Relaxed structures: P213 ZrOS(100) on P-3m1 SrMg2Sb2(0001)

3 cells of ZrOS(100) on 5 of SrMg2Sb2(0001), with [011] along [1-100]; the film is strained by +1.1% and −2.7% in the plane and +0.9% along its normal. The learned potential PET-MAD placed the film on the substrate, for up to three pairs of terminations. DFT then relaxed up to 6 Å on each side of the interface, with the rest of the substrate held and the rest of the film rigid, and the same atoms of each slab alone.

The interface (30 Mg, 42 O, 42 S, 30 Sb, 15 Sr and 42 Zr atoms), relaxed in r2SCAN+rVV10:
201
Lattice="0 8.1642 0 -11.784 -4.0821 0 0 0 56" pbc="T T F"
Mg -9.431 -2.717 7.24
Mg -7.074 1.365 7.24
Mg -2.361 1.365 7.24
Mg -4.717 5.447 7.24
Mg -0.004 5.447 7.24
Sb -7.072 -1.358 7.795
Sb -9.429 2.724 7.795
Sb -4.715 2.724 7.795
Sb -0.002 2.724 7.795
Sb -2.359 6.806 7.795
Sr -11.782 -4.08 9.902
Sr -9.425 0.002 9.902
Sr -4.711 0.002 9.902
Sr -7.068 4.084 9.902
Sr -2.354 4.084 9.902
Sb -9.427 -2.721 11.893
Sb -7.07 1.361 11.893
Sb -2.357 1.361 11.893
Sb -4.714 5.443 11.893
Sb 0 5.443 11.893
Mg -7.07 -1.361 12.789
Mg -9.427 2.721 12.789
Mg -4.714 2.721 12.789
Mg 0 2.721 12.789
Mg -2.357 6.804 12.789
Mg -9.427 -2.721 14.793
Mg -7.07 1.361 14.793
Mg -2.357 1.361 14.793
Mg -4.714 5.443 14.793
Mg 0 5.443 14.793
Sb -7.07 -1.361 15.689
Sb -9.427 2.721 15.689
Sb -4.714 2.721 15.689
Sb 0 2.721 15.689
Sb -2.357 6.804 15.689
Sr -9.427 0 17.703
Sr -4.714 0 17.703
Sr 0 0 17.703
Sr -7.07 4.082 17.703
Sr -2.357 4.082 17.703
Sb -9.427 -2.721 19.717
Sb -7.07 1.361 19.717
Sb -2.357 1.361 19.717
Sb -4.714 5.443 19.717
Sb 0 5.443 19.717
Mg -7.07 -1.361 20.613
Mg -9.427 2.721 20.613
Mg -4.714 2.721 20.613
Mg 0 2.721 20.613
Mg -2.357 6.804 20.613
Mg -9.427 -2.721 22.617
Mg -7.07 1.361 22.617
Mg -2.357 1.361 22.617
Mg -4.714 5.443 22.617
Mg 0 5.443 22.617
Sb -7.07 -1.361 23.514
Sb -9.427 2.721 23.514
Sb -4.714 2.721 23.514
Sb 0 2.721 23.514
Sb -2.357 6.804 23.514
Sr -4.718 0.004 25.358
Sr -7.083 4.011 25.548
Sr -2.29 4.069 25.475
Sr -9.426 0.078 25.626
Sr -0.024 0.086 25.566
Sb -4.63 5.434 27.101
Sb -9.432 -2.602 27.648
Sb -6.733 1.288 27.58
Sb -2.842 1.596 27.58
Sb -0.129 5.663 27.636
Mg -2.571 7.006 28.11
Mg -6.729 -1.55 28.361
Mg -0.55 1.217 29.308
Mg -4.331 3.797 29.265
Mg -8.654 1.202 29.452
Zr -4.995 0.633 29.903
O -5.65 -1.234 30.102
Zr -0.907 4.663 30.146
Zr -8.967 4.659 30.227
O -9.362 2.731 30.389
O -1.335 2.713 30.359
S -2.57 -0.138 30.513
S -6.511 4.098 30.457
S -10.34 -0.091 30.611
O -4.41 2.152 31.241
S -3.16 4.829 31.317
S -11.073 -3.321 31.522
O -8.35 -2.016 31.536
S -7.054 0.818 31.468
O -0.5 6.125 31.524
Zr -6.365 -1.853 31.924
Zr -2.452 2.167 31.947
Zr -10.334 2.179 32.077
Zr -5.867 2.768 32.741
Zr -1.974 6.831 32.815
Zr -9.784 -1.31 32.871
O -5.673 4.798 33.224
S -4.492 -0.619 33.327
O -9.607 0.715 33.345
O -1.78 0.697 33.265
S -8.395 3.473 33.366
S -0.564 3.456 33.36
S -3.798 2.751 34.25
S -7.692 -1.311 34.341
O -10.38 -2.578 34.41
O -6.416 1.54 34.384
S -11.678 2.778 34.35
O -2.542 5.565 34.371
Zr -4.535 5.386 34.839
Zr -8.395 1.318 34.885
Zr -0.596 1.306 34.857
Zr -5.025 0.728 35.682
Zr -8.953 4.81 35.682
Zr -1.097 4.81 35.682
O -5.215 -1.298 36.159
S -10.356 0.054 36.242
S -2.5 0.054 36.242
O -9.143 2.785 36.159
O -1.287 2.785 36.159
S -6.428 4.136 36.242
S -11.035 -3.351 37.186
O -8.401 -2.081 37.248
S -7.107 0.731 37.186
O -4.473 2.001 37.248
S -3.179 4.814 37.186
O -0.545 6.083 37.248
Zr -6.411 -1.891 37.746
Zr -10.339 2.191 37.746
Zr -2.483 2.191 37.746
Zr -9.817 -1.31 38.563
Zr -5.889 2.772 38.563
Zr -1.961 6.854 38.563
O -9.626 0.718 39.038
O -1.77 0.718 39.038
O -5.698 4.8 39.038
S -4.487 -0.637 39.122
S -8.415 3.445 39.122
S -0.559 3.445 39.122
O -10.372 -2.588 40.125
S -7.739 -1.311 40.069
O -6.444 1.494 40.125
S -11.667 2.771 40.069
S -3.811 2.771 40.069
O -2.516 5.576 40.125
Zr -8.433 1.31 40.627
Zr -0.577 1.31 40.627
Zr -4.505 5.392 40.627
Zr -5.025 0.728 41.442
Zr -8.953 4.81 41.442
Zr -1.097 4.81 41.442
O -5.215 -1.298 41.919
O -9.143 2.785 41.919
O -1.287 2.785 41.919
S -10.356 0.054 42.002
S -2.5 0.054 42.002
S -6.428 4.136 42.002
S -11.035 -3.351 42.946
S -7.107 0.731 42.946
S -3.179 4.814 42.946
O -8.401 -2.081 43.008
O -4.473 2.001 43.008
O -0.545 6.083 43.008
Zr -6.411 -1.891 43.505
Zr -10.339 2.191 43.505
Zr -2.483 2.191 43.505
Zr -9.838 -1.318 44.311
Zr -5.91 2.764 44.311
Zr -1.982 6.846 44.311
S -4.497 -0.632 44.848
O -9.628 0.705 44.781
O -1.772 0.705 44.781
S -8.425 3.45 44.848
S -0.569 3.45 44.848
O -5.7 4.787 44.781
O -10.403 -2.565 45.885
S -7.723 -1.305 45.875
O -6.475 1.517 45.885
S -11.652 2.777 45.875
S -3.796 2.777 45.875
O -2.547 5.599 45.885
Zr -8.461 1.306 46.369
Zr -0.605 1.306 46.369
Zr -4.533 5.388 46.369
Zr -5.067 0.757 47.192
Zr -8.995 4.84 47.192
Zr -1.139 4.84 47.192
O -5.138 -1.244 47.651
O -9.066 2.839 47.651
O -1.21 2.839 47.651
S -10.355 0.125 47.759
S -2.499 0.125 47.759
S -6.427 4.207 47.759
S -11.154 -3.42 48.746
S -7.227 0.663 48.746
S -3.299 4.745 48.746
O -8.532 -2.236 48.812
Zr -6.709 -1.753 48.822
O -4.604 1.847 48.812
Zr -10.637 2.329 48.822
Zr -2.781 2.329 48.822
O -0.676 5.929 48.812

The strained slab of P213 ZrOS(100) alone (42 O, 42 S and 42 Zr atoms), relaxed in r2SCAN+rVV10:
126
Lattice="0 8.1642 0 -11.784 -4.0821 0 0 0 32" pbc="T T F"
O -5.491 -1.266 6.705
Zr -5.051 0.571 6.71
O -9.294 2.818 6.749
Zr -8.878 4.659 6.744
O -1.562 2.614 6.835
S -10.233 0.007 6.875
S -6.465 4.089 6.907
S -2.67 -0.062 6.97
Zr -0.864 4.344 7.208
S -3.16 4.907 7.919
S -10.976 -3.263 7.95
O -8.307 -2.011 8.012
S -7.111 0.81 7.979
O -4.5 2.095 7.956
O -0.437 6.225 7.994
Zr -6.327 -1.893 8.415
Zr -10.244 2.241 8.412
Zr -2.552 2.058 8.454
Zr -9.771 -1.278 9.272
Zr -5.907 2.804 9.282
Zr -1.954 6.84 9.259
S -0.566 3.505 9.696
S -4.486 -0.584 9.822
O -9.634 0.744 9.752
O -1.742 0.692 9.775
S -8.415 3.514 9.82
O -5.699 4.815 9.763
S -7.719 -1.276 10.813
S -11.646 2.792 10.821
S -3.8 2.789 10.796
O -10.39 -2.498 10.883
O -6.453 1.568 10.887
O -2.517 5.618 10.872
Zr -8.444 1.332 11.327
Zr -0.578 1.295 11.339
Zr -4.511 5.417 11.328
Zr -5.025 0.766 12.152
Zr -8.953 4.848 12.152
Zr -1.097 4.848 12.152
O -5.215 -1.26 12.629
O -9.143 2.823 12.629
O -1.286 2.823 12.629
S -10.355 0.092 12.713
S -2.499 0.092 12.713
S -6.427 4.174 12.713
S -11.034 -3.313 13.656
O -8.4 -2.043 13.718
S -7.106 0.769 13.656
O -4.472 2.039 13.718
S -3.178 4.851 13.656
O -0.544 6.121 13.718
Zr -6.411 -1.853 14.216
Zr -10.339 2.229 14.216
Zr -2.483 2.229 14.216
Zr -9.817 -1.272 15.033
Zr -5.889 2.81 15.033
Zr -1.961 6.892 15.033
O -9.625 0.756 15.508
O -1.769 0.756 15.508
O -5.697 4.838 15.508
S -4.487 -0.599 15.592
S -8.415 3.483 15.592
S -0.559 3.483 15.592
S -7.738 -1.273 16.539
S -11.666 2.809 16.539
S -3.81 2.809 16.539
O -10.371 -2.55 16.595
O -6.444 1.532 16.595
O -2.516 5.614 16.595
Zr -8.433 1.348 17.098
Zr -0.577 1.348 17.098
Zr -4.505 5.43 17.098
Zr -5.025 0.766 17.912
Zr -8.953 4.848 17.912
Zr -1.097 4.848 17.912
O -5.215 -1.26 18.389
O -9.143 2.823 18.389
O -1.286 2.823 18.389
S -10.355 0.092 18.472
S -2.499 0.092 18.472
S -6.427 4.174 18.472
S -11.034 -3.313 19.416
S -7.106 0.769 19.416
S -3.178 4.851 19.416
O -8.4 -2.043 19.478
O -4.472 2.039 19.478
O -0.544 6.121 19.478
Zr -6.411 -1.853 19.975
Zr -10.339 2.229 19.975
Zr -2.483 2.229 19.975
Zr -9.837 -1.28 20.781
Zr -5.909 2.802 20.781
Zr -1.981 6.884 20.781
S -4.497 -0.595 21.318
O -9.627 0.743 21.251
O -1.771 0.743 21.251
S -8.425 3.488 21.318
S -0.569 3.488 21.318
O -5.699 4.825 21.251
S -7.723 -1.267 22.345
S -11.651 2.815 22.345
S -3.795 2.815 22.345
O -10.402 -2.527 22.355
O -6.474 1.555 22.355
O -2.546 5.638 22.355
Zr -8.46 1.344 22.839
Zr -0.604 1.344 22.839
Zr -4.532 5.426 22.839
Zr -5.066 0.795 23.662
Zr -8.994 4.878 23.662
Zr -1.138 4.878 23.662
O -5.137 -1.206 24.121
O -9.065 2.877 24.121
O -1.209 2.877 24.121
S -10.354 0.163 24.229
S -2.498 0.163 24.229
S -6.426 4.245 24.229
S -11.154 -3.382 25.216
S -7.226 0.701 25.216
S -3.298 4.782 25.216
O -8.531 -2.198 25.282
Zr -6.708 -1.715 25.291
O -4.603 1.885 25.282
Zr -10.636 2.367 25.291
Zr -2.78 2.367 25.291
O -0.675 5.967 25.282

The interface (30 Mg, 42 O, 42 S, 30 Sb, 15 Sr and 42 Zr atoms), relaxed in r2SCAN+rVV10:
201
Lattice="0 8.1642 0 -11.784 -4.0821 0 0 0 56" pbc="T T F"
Mg -9.431 -2.717 6.897
Mg -7.074 1.365 6.897
Mg -2.361 1.365 6.897
Mg -4.717 5.447 6.897
Mg -0.004 5.447 6.897
Sb -7.072 -1.358 7.452
Sb -9.429 2.724 7.452
Sb -4.715 2.724 7.452
Sb -0.002 2.724 7.452
Sb -2.359 6.806 7.452
Sr -11.782 -4.08 9.559
Sr -9.425 0.002 9.559
Sr -4.711 0.002 9.559
Sr -7.068 4.084 9.559
Sr -2.354 4.084 9.559
Sb -9.427 -2.721 11.55
Sb -7.07 1.361 11.55
Sb -2.357 1.361 11.55
Sb -4.714 5.443 11.55
Sb 0 5.443 11.55
Mg -7.07 -1.361 12.446
Mg -9.427 2.721 12.446
Mg -4.714 2.721 12.446
Mg 0 2.721 12.446
Mg -2.357 6.804 12.446
Mg -9.427 -2.721 14.45
Mg -7.07 1.361 14.45
Mg -2.357 1.361 14.45
Mg -4.714 5.443 14.45
Mg 0 5.443 14.45
Sb -7.07 -1.361 15.346
Sb -9.427 2.721 15.346
Sb -4.714 2.721 15.346
Sb 0 2.721 15.346
Sb -2.357 6.804 15.346
Sr -9.427 0 17.36
Sr -4.714 0 17.36
Sr 0 0 17.36
Sr -7.07 4.082 17.36
Sr -2.357 4.082 17.36
Sb -9.427 -2.721 19.374
Sb -7.07 1.361 19.374
Sb -2.357 1.361 19.374
Sb -4.714 5.443 19.374
Sb 0 5.443 19.374
Mg -7.07 -1.361 20.27
Mg -9.427 2.721 20.27
Mg -4.714 2.721 20.27
Mg 0 2.721 20.27
Mg -2.357 6.804 20.27
Mg -9.427 -2.721 22.274
Mg -7.07 1.361 22.274
Mg -2.357 1.361 22.274
Mg -4.714 5.443 22.274
Mg 0 5.443 22.274
Sb -7.07 -1.361 23.171
Sb -9.427 2.721 23.171
Sb -4.714 2.721 23.171
Sb 0 2.721 23.171
Sb -2.357 6.804 23.171
Sr -9.48 0.006 25.148
Sr -4.677 0.028 25.14
Sr -7.018 4.086 25.058
Sr -0.094 0.03 25.286
Sr -2.327 4.007 25.277
Sb -7.17 1.376 26.914
Sb -4.688 5.085 27.217
Sb -8.978 -2.515 27.256
Sb -2.412 1.343 27.431
Sb -0.05 5.485 27.461
Mg -9.453 2.79 27.722
Mg -6.488 -1.079 27.96
Mg -11.524 -1.509 28.309
Mg -2.854 6.882 28.274
Mg -6.553 3.516 28.618
S -4.951 -0.541 29.877
O -10.572 -2.265 29.988
O -5.86 2.286 29.977
S -8.743 3.316 29.976
O -2.391 6.084 30.003
Zr -3.918 1.865 30.076
S -1.372 3.156 30.107
Zr -0.509 5.614 30.399
Zr -8.635 -2.301 30.472
Zr -7.384 1.422 31.12
Zr -3.892 5.513 31.24
O -7.632 -0.661 31.409
Zr -0.064 1.246 31.416
O -11.565 3.239 31.466
O -3.788 3.449 31.543
S -10.278 0.512 31.688
S -6.456 4.813 31.651
S -2.514 0.577 31.777
S -9.678 -2.843 32.779
O -4.475 -1.495 32.833
S -5.66 1.315 32.843
O -8.296 2.502 32.757
S -1.838 5.383 32.788
O -0.557 2.533 32.925
Zr -10.321 2.684 33.115
Zr -6.49 -1.25 33.166
Zr -2.596 2.848 33.172
Zr -10.892 -0.694 34.093
Zr -3.038 -0.685 34.105
Zr -6.962 3.371 34.063
O -11.057 1.322 34.506
O -3.184 1.349 34.549
O -7.153 5.422 34.499
S -0.471 -0.075 34.58
S -8.356 -0.043 34.615
S -4.444 4.058 34.628
O -10.327 -1.979 35.626
S -5.105 -0.709 35.564
O -6.399 2.103 35.626
S -9.033 3.373 35.564
S -1.177 3.373 35.564
O -2.471 6.185 35.626
Zr -8.338 -2.169 36.124
Zr -4.41 1.913 36.124
Zr -0.482 5.996 36.124
Zr -11.744 -2.75 36.941
Zr -7.816 1.332 36.941
Zr -3.888 5.415 36.941
O -7.624 -0.695 37.416
O -11.552 3.387 37.416
O -3.696 3.387 37.416
S -10.342 0.66 37.5
S -2.486 0.66 37.5
S -6.414 4.742 37.5
S -9.665 -2.748 38.447
S -5.737 1.334 38.447
S -1.809 5.416 38.447
O -4.443 -1.472 38.503
O -8.371 2.611 38.503
O -0.515 2.611 38.503
Zr -6.432 -1.287 39.005
Zr -10.36 2.795 39.005
Zr -2.504 2.795 39.005
Zr -10.88 -0.705 39.82
Zr -3.024 -0.705 39.82
Zr -6.952 3.377 39.82
O -11.069 1.32 40.297
O -3.213 1.32 40.297
O -7.141 5.402 40.297
S -8.354 -0.032 40.38
S -0.498 -0.032 40.38
S -4.426 4.05 40.38
S -5.105 -0.709 41.324
S -9.033 3.373 41.324
S -1.177 3.373 41.324
O -10.327 -1.979 41.386
O -6.399 2.103 41.386
O -2.471 6.185 41.386
Zr -8.338 -2.169 41.883
Zr -4.41 1.913 41.883
Zr -0.482 5.996 41.883
Zr -11.744 -2.75 42.701
Zr -7.816 1.332 42.701
Zr -3.888 5.415 42.701
O -7.624 -0.695 43.175
O -11.552 3.387 43.175
O -3.696 3.387 43.175
S -10.342 0.66 43.26
S -2.486 0.66 43.26
S -6.414 4.742 43.26
S -9.682 -2.741 44.23
S -5.754 1.341 44.23
S -1.826 5.423 44.23
O -4.416 -1.466 44.287
O -8.344 2.616 44.287
O -0.488 2.617 44.287
Zr -6.4 -1.29 44.716
Zr -10.328 2.792 44.716
Zr -2.472 2.792 44.716
Zr -10.909 -0.729 45.685
Zr -3.054 -0.729 45.685
Zr -6.982 3.353 45.685
S -8.412 -0.022 46.005
S -0.556 -0.023 46.005
O -11.097 1.344 45.996
O -3.241 1.344 45.996
S -4.484 4.06 46.005
O -7.169 5.426 45.996
S -5.192 -0.635 47.081
S -9.12 3.447 47.081
S -1.264 3.447 47.081
O -10.355 -1.986 47.354
O -6.427 2.096 47.354
O -2.499 6.178 47.354
Zr -8.252 -2.108 47.636
Zr -4.324 1.974 47.636
Zr -0.396 6.056 47.636
Zr -8.203 1.184 48.168
Zr -0.347 1.184 48.168
Zr -4.275 5.266 48.168
O -7.817 -0.553 48.844
O -11.745 3.529 48.844
O -3.889 3.529 48.844
S -10.511 0.796 49.1
S -2.655 0.796 49.1
S -6.583 4.878 49.1

The strained slab of P213 ZrOS(100) alone (42 O, 42 S and 42 Zr atoms), relaxed in r2SCAN+rVV10:
126
Lattice="0 8.1642 0 -11.784 -4.0821 0 0 0 33.6" pbc="T T F"
S -5.025 -0.855 7.218
S -8.953 3.227 7.218
S -1.097 3.227 7.218
O -10.254 -2.243 7.276
O -6.326 1.839 7.276
O -2.398 5.921 7.276
Zr -8.492 -2.558 7.918
Zr -4.564 1.523 7.918
Zr -0.636 5.606 7.918
Zr -11.722 -2.694 8.557
Zr -7.794 1.389 8.557
Zr -3.866 5.471 8.557
O -7.686 -0.767 8.83
O -11.614 3.315 8.83
O -3.758 3.315 8.83
S -10.289 0.551 9.098
S -2.433 0.551 9.098
S -6.361 4.633 9.098
S -9.665 -2.829 10.132
S -5.737 1.253 10.132
S -1.809 5.335 10.132
O -8.356 2.544 10.186
O -0.5 2.544 10.186
O -4.428 6.626 10.186
Zr -6.465 -1.312 10.469
Zr -10.393 2.77 10.469
Zr -2.537 2.77 10.469
Zr -10.881 -0.684 11.441
Zr -3.025 -0.684 11.442
Zr -6.953 3.398 11.442
O -11.063 1.336 11.858
O -3.207 1.336 11.858
O -7.135 5.418 11.858
S -8.337 -0.056 11.953
S -0.481 -0.056 11.953
S -4.409 4.026 11.953
S -5.098 -0.713 12.908
S -9.026 3.369 12.908
S -1.17 3.369 12.908
O -10.32 -1.983 12.97
O -6.392 2.099 12.97
O -2.464 6.181 12.97
Zr -8.331 -2.173 13.468
Zr -4.403 1.909 13.468
Zr -0.475 5.991 13.468
Zr -11.737 -2.754 14.286
Zr -7.809 1.328 14.286
Zr -3.881 5.41 14.286
O -7.617 -0.699 14.76
S -10.335 0.656 14.844
S -2.479 0.656 14.844
O -11.545 3.383 14.76
O -3.689 3.383 14.76
S -6.407 4.738 14.844
S -9.658 -2.753 15.792
O -4.436 -1.476 15.847
S -5.73 1.329 15.792
O -8.364 2.606 15.847
O -0.508 2.606 15.847
S -1.802 5.412 15.792
Zr -6.425 -1.292 16.35
Zr -10.353 2.791 16.35
Zr -2.497 2.791 16.35
Zr -10.873 -0.71 17.164
Zr -3.017 -0.709 17.164
Zr -6.945 3.373 17.164
O -11.062 1.316 17.641
O -3.207 1.316 17.641
O -7.135 5.398 17.641
S -8.347 -0.036 17.724
S -0.491 -0.036 17.724
S -4.419 4.046 17.724
O -10.32 -1.983 18.73
S -5.098 -0.713 18.668
O -6.392 2.099 18.73
S -9.026 3.369 18.668
S -1.17 3.369 18.668
O -2.464 6.181 18.73
Zr -8.331 -2.173 19.228
Zr -4.403 1.909 19.228
Zr -0.475 5.991 19.228
Zr -11.737 -2.754 20.045
Zr -7.809 1.328 20.045
Zr -3.881 5.41 20.045
O -7.617 -0.699 20.52
O -11.545 3.383 20.52
O -3.689 3.383 20.52
S -10.335 0.656 20.604
S -2.479 0.656 20.604
S -6.407 4.738 20.604
S -9.675 -2.745 21.574
O -4.409 -1.47 21.631
S -5.747 1.337 21.574
O -8.337 2.612 21.631
O -0.481 2.612 21.631
S -1.819 5.419 21.574
Zr -6.393 -1.295 22.06
Zr -10.321 2.787 22.06
Zr -2.465 2.788 22.06
Zr -10.902 -0.733 23.029
Zr -3.047 -0.733 23.029
Zr -6.975 3.349 23.029
S -8.406 -0.027 23.349
S -0.549 -0.027 23.349
O -11.09 1.34 23.34
O -3.234 1.34 23.34
S -4.478 4.055 23.349
O -7.162 5.422 23.34
S -5.185 -0.64 24.426
S -9.113 3.442 24.426
S -1.257 3.442 24.426
O -10.348 -1.99 24.699
O -6.42 2.092 24.699
O -2.492 6.174 24.699
Zr -8.245 -2.113 24.98
Zr -4.317 1.969 24.98
Zr -0.389 6.052 24.98
Zr -8.196 1.18 25.512
Zr -0.34 1.18 25.512
Zr -4.268 5.262 25.512
O -7.81 -0.557 26.188
O -11.738 3.525 26.188
O -3.882 3.525 26.188
S -10.504 0.792 26.444
S -2.648 0.792 26.444
S -6.576 4.874 26.444

The interface (30 Mg, 42 O, 42 S, 30 Sb, 15 Sr and 42 Zr atoms), relaxed in r2SCAN+rVV10:
201
Lattice="0 8.1642 0 -11.784 -4.0821 0 0 0 56" pbc="T T F"
Mg -9.431 -2.717 6.509
Mg -7.074 1.365 6.509
Mg -2.361 1.365 6.509
Mg -4.717 5.447 6.509
Mg -0.004 5.447 6.509
Sb -7.072 -1.358 7.064
Sb -9.429 2.724 7.064
Sb -4.715 2.724 7.064
Sb -0.002 2.724 7.064
Sb -2.359 6.806 7.064
Sr -11.782 -4.08 9.171
Sr -9.425 0.002 9.171
Sr -4.711 0.002 9.171
Sr -7.068 4.084 9.171
Sr -2.354 4.084 9.171
Sb -9.427 -2.721 11.162
Sb -7.07 1.361 11.162
Sb -2.357 1.361 11.162
Sb -4.714 5.443 11.162
Sb 0 5.443 11.162
Mg -7.07 -1.361 12.058
Mg -9.427 2.721 12.058
Mg -4.714 2.721 12.058
Mg 0 2.721 12.058
Mg -2.357 6.804 12.058
Mg -9.427 -2.721 14.062
Mg -7.07 1.361 14.062
Mg -2.357 1.361 14.062
Mg -4.714 5.443 14.062
Mg 0 5.443 14.062
Sb -7.07 -1.361 14.959
Sb -9.427 2.721 14.959
Sb -4.714 2.721 14.959
Sb 0 2.721 14.959
Sb -2.357 6.804 14.959
Sr -9.427 0 16.972
Sr -4.714 0 16.972
Sr 0 0 16.972
Sr -7.07 4.082 16.972
Sr -2.357 4.082 16.972
Sb -9.427 -2.721 18.986
Sb -7.07 1.361 18.986
Sb -2.357 1.361 18.986
Sb -4.714 5.443 18.986
Sb 0 5.443 18.986
Mg -7.07 -1.361 19.883
Mg -9.427 2.721 19.883
Mg -4.714 2.721 19.883
Mg 0 2.721 19.883
Mg -2.357 6.804 19.883
Mg -9.427 -2.721 21.886
Mg -7.07 1.361 21.886
Mg -2.357 1.361 21.886
Mg -4.714 5.443 21.886
Mg 0 5.443 21.886
Sb -7.07 -1.361 22.783
Sb -9.427 2.721 22.783
Sb -4.714 2.721 22.783
Sb 0 2.721 22.783
Sb -2.357 6.804 22.783
Sr -2.335 4.244 24.639
Sr -4.799 -0.077 24.748
Sr -11.643 4.11 24.722
Sr -9.453 -0.102 24.954
Sr -7.1 4.008 24.974
Sb -2.361 1.511 26.069
Sb -0.076 5.539 26.628
Sb -4.316 5.445 27.06
Sb -6.998 0.99 27.172
Mg -2.154 7.183 27.202
Sb -9.528 -2.962 27.3
Mg -4.604 2.612 27.532
Mg -0.535 2.829 27.724
Mg -9.487 2.394 27.895
Mg -6.844 -1.766 28.04
S -3.451 0.596 28.81
S -10.315 -0.202 28.913
S -6.632 3.867 28.928
O -0.835 1.842 29.579
O -5.914 -1.645 29.88
O -9.105 2.119 29.875
Zr -3.906 6.74 30.048
Zr -10.701 -2.238 30.138
Zr -7.146 1.874 30.185
Zr -2.281 1.286 30.959
Zr -10.334 1.041 31.132
Zr -6.51 5.097 31.181
O -2.232 -0.727 31.262
S -1.089 4.619 31.426
S -5.01 0.541 31.537
O -10.081 -0.909 31.631
O -6.16 3.121 31.601
S -8.961 4.562 31.554
S -4.292 5.38 32.372
S -0.313 1.195 32.52
O -10.939 2.521 32.504
O -2.981 2.545 32.479
O -6.986 -1.558 32.563
S -8.239 1.188 32.568
Zr -1.161 6.735 32.915
Zr -4.941 2.619 33.102
Zr -8.916 -1.449 33.159
Zr -5.535 -0.833 33.84
Zr -1.572 3.279 33.825
Zr -9.511 3.22 33.859
O -1.81 5.287 34.302
O -9.635 -2.922 34.398
S -3.002 -0.152 34.392
S -10.859 -0.133 34.446
O -5.705 1.182 34.374
S -6.926 3.933 34.417
S -7.607 -0.826 35.369
O -8.901 1.986 35.431
O -1.045 1.986 35.431
S -11.535 3.256 35.369
S -3.679 3.256 35.369
O -4.973 6.069 35.431
Zr -10.84 -2.285 35.929
Zr -6.912 1.797 35.929
Zr -2.984 5.879 35.929
Zr -10.318 1.216 36.746
Zr -2.462 1.216 36.746
Zr -6.39 5.298 36.746
O -10.127 -0.812 37.221
O -6.199 3.27 37.221
O -2.271 7.352 37.221
S -4.988 0.543 37.305
S -8.916 4.625 37.305
S -1.06 4.625 37.305
O -6.945 -1.588 38.308
S -8.239 1.217 38.252
S -0.384 1.217 38.252
O -10.873 2.494 38.308
O -3.017 2.494 38.308
S -4.311 5.299 38.252
Zr -8.934 -1.404 38.81
Zr -5.006 2.678 38.81
Zr -1.078 6.76 38.81
Zr -5.526 -0.822 39.625
Zr -9.454 3.26 39.625
Zr -1.598 3.26 39.625
O -9.644 -2.879 40.102
O -5.716 1.203 40.102
O -1.788 5.285 40.102
S -10.856 -0.148 40.185
S -3 -0.149 40.185
S -6.928 3.934 40.185
S -7.607 -0.826 41.128
S -11.535 3.256 41.128
S -3.679 3.256 41.128
O -8.901 1.986 41.191
O -1.045 1.986 41.191
O -4.973 6.069 41.191
Zr -10.84 -2.285 41.688
Zr -6.912 1.797 41.688
Zr -2.984 5.879 41.688
Zr -10.318 1.216 42.506
Zr -2.462 1.216 42.506
Zr -6.39 5.298 42.506
O -10.127 -0.812 42.98
O -6.199 3.27 42.98
O -2.271 7.352 42.98
S -4.988 0.543 43.064
S -8.916 4.625 43.064
S -1.06 4.625 43.064
S -8.216 1.208 43.983
S -0.36 1.208 43.983
S -4.288 5.29 43.983
O -6.968 -1.585 44.089
O -10.896 2.497 44.089
O -3.04 2.497 44.089
Zr -8.959 -1.412 44.583
Zr -5.031 2.67 44.583
Zr -1.103 6.752 44.583
Zr -5.558 -0.744 45.333
Zr -9.486 3.338 45.333
Zr -1.63 3.339 45.333
S -10.837 -0.11 45.829
S -2.981 -0.11 45.829
S -6.909 3.972 45.829
O -9.588 -2.854 45.978
O -5.66 1.228 45.978
O -1.732 5.31 45.978
O -8.827 2.002 46.729
O -0.971 2.002 46.729
O -4.899 6.084 46.729
S -7.543 -0.837 47.115
S -11.47 3.245 47.115
S -3.615 3.245 47.115
Zr -10.902 -2.139 47.495
Zr -6.974 1.943 47.495
Zr -3.046 6.025 47.495
Zr -10.098 1.152 48.084
Zr -2.242 1.152 48.084
Zr -6.17 5.234 48.084
O -10.429 -0.667 48.662
O -2.573 -0.667 48.662
O -6.501 3.415 48.662
S -8.352 1.447 49.644
S -0.496 1.447 49.644
S -4.424 5.529 49.644
